Relaxed point defects in TiSi2 (Cmcm)

Each is one defect in a periodic cell, named by the atoms that it adds and removes. Nearby atoms may have rearranged, and its site needn't be the most stable one. Unless it was free, the lattice is the bulk crystal's, which may come from another functional.

Rh in place of one Ti atom (RhSi36Ti17), relaxed in r2SCAN:
54
Lattice="5.2892 -6.7547 3.5666 5.2892 6.7547 3.5666 0 0 10.6998" pbc="T T T"
Si 1.685 0.793 2.632
Ti 3.521 -1.402 2.664
Si 3.518 3.344 2.68
Ti 3.518 1.363 4.448
Rh 5.289 -4.887 4.458
Si 3.477 -3.302 4.461
Si 1.758 -0.776 4.451
Si 5.289 -0.815 4.458
Si 5.289 3.35 4.458
Ti 3.525 -1.4 6.25
Si 1.765 0.776 6.242
Si 5.29 0.774 6.242
Si 3.526 3.345 6.239
Si 7.06 3.344 6.237
Si 5.291 -3.329 6.293
Ti 7.057 -1.402 6.253
Si 8.894 0.793 6.285
Ti 5.291 5.316 6.264
Si 3.524 -3.384 8.025
Si 7.056 -3.397 8.03
Si 1.754 -0.775 8.034
Si 5.291 -0.797 8.031
Si 8.843 -0.821 8.026
Ti 3.513 1.369 8.038
Ti 7.046 1.37 8.026
Si 5.293 3.361 8.019
Ti 5.292 -5.371 8.062
Si 5.289 -3.38 9.808
Ti 3.52 -1.406 9.81
Ti 7.058 -1.406 9.807
Si 1.686 0.799 9.849
Si 5.289 0.782 9.808
Si 8.892 0.799 9.767
Si 3.53 3.352 9.807
Si 7.048 3.352 9.809
Ti 5.289 5.346 9.808
Ti 5.286 -5.371 11.554
Si 3.523 -3.397 11.586
Si 7.054 -3.384 11.592
Si 1.735 -0.821 11.59
Si 5.287 -0.797 11.586
Si 8.825 -0.775 11.582
Ti 3.533 1.37 11.59
Ti 7.065 1.369 11.578
Si 5.285 3.361 11.597
Si 5.287 -3.329 13.324
Ti 7.053 -1.4 13.367
Si 5.288 0.774 13.374
Si 8.814 0.776 13.375
Si 7.052 3.345 13.378
Ti 5.288 5.316 13.353
Si 7.102 -3.302 15.155
Si 8.821 -0.776 15.165
Ti 7.06 1.363 15.168

Rh in place of one Si atom (RhSi35Ti18), relaxed in r2SCAN:
54
Lattice="5.2892 -6.7547 3.5666 5.2892 6.7547 3.5666 0 0 10.6998" pbc="T T T"
Si 1.757 0.703 2.625
Ti 3.541 -1.383 2.681
Si 3.574 3.367 2.709
Si 3.513 -3.371 4.435
Ti 3.485 1.371 4.447
Ti 5.289 -5.383 4.458
Si 1.788 -0.77 4.491
Si 5.289 -0.71 4.458
Rh 5.289 3.634 4.458
Si 5.279 -3.393 6.236
Ti 3.543 -1.379 6.236
Ti 7.037 -1.383 6.235
Si 1.764 0.834 6.243
Si 5.281 0.909 6.229
Si 3.57 3.37 6.203
Si 7.004 3.367 6.208
Si 8.822 0.703 6.291
Ti 5.287 5.413 6.407
Ti 5.285 -5.365 8.019
Si 3.511 -3.363 8.035
Si 7.056 -3.372 8.013
Si 8.916 -1.039 8.023
Si 1.799 -0.771 7.991
Si 5.298 -0.745 8.002
Ti 3.518 1.387 8.046
Ti 7.052 1.388 8.035
Si 5.284 3.377 8.046
Si 5.289 -3.385 9.808
Ti 3.542 -1.387 9.806
Ti 7.037 -1.387 9.81
Si 8.82 0.697 9.759
Si 5.289 0.787 9.808
Si 3.517 3.366 9.813
Si 7.061 3.366 9.803
Ti 5.289 5.37 9.808
Si 1.759 0.697 9.858
Ti 5.294 -5.365 11.598
Si 3.523 -3.372 11.603
Si 7.067 -3.363 11.581
Si 1.663 -1.039 11.593
Si 8.78 -0.771 11.625
Si 5.28 -0.745 11.615
Ti 3.526 1.388 11.581
Ti 7.06 1.387 11.57
Si 5.294 3.377 11.571
Ti 5.291 5.413 13.21
Si 5.3 -3.393 13.38
Ti 7.035 -1.379 13.38
Si 8.814 0.834 13.373
Si 5.297 0.909 13.387
Si 7.008 3.37 13.413
Si 8.791 -0.77 15.125
Si 7.065 -3.371 15.181
Ti 7.094 1.371 15.169
